Relaxed crystal structures

PbBi2O6 (P42/mnm), relaxed in r2SCAN:
{"group": "P4_2/mnm", "cell": {"a": 5.063, "c": 10.479}, "sites": [["Pb", "2a", 0, 0, 0], ["Bi", "4e", 0, 0, 0.3331], ["O", "4f", 0.3065, 0.3065, 0], ["O", "8j", 0.3088, 0.3088, 0.3343]]}

Sn2MoO6 (P42/mnm), relaxed in r2SCAN:
{"group": "P4_2/mnm", "cell": {"a": 4.722, "c": 9.622}, "sites": [["Sn", "4e", 0, 0, 0.333], ["Mo", "2a", 0, 0, 0], ["O", "4f", 0.2998, 0.2998, 0], ["O", "8j", 0.3068, 0.3068, 0.3352]]}

In2TeO6 (P42/mnm), relaxed in r2SCAN:
{"group": "P4_2/mnm", "cell": {"a": 4.805, "c": 9.631}, "sites": [["In", "4e", 0, 0, 0.3347], ["Te", "2a", 0, 0, 0], ["O", "4f", 0.2847, 0.2847, 0], ["O", "8j", 0.3136, 0.3136, 0.3483]]}
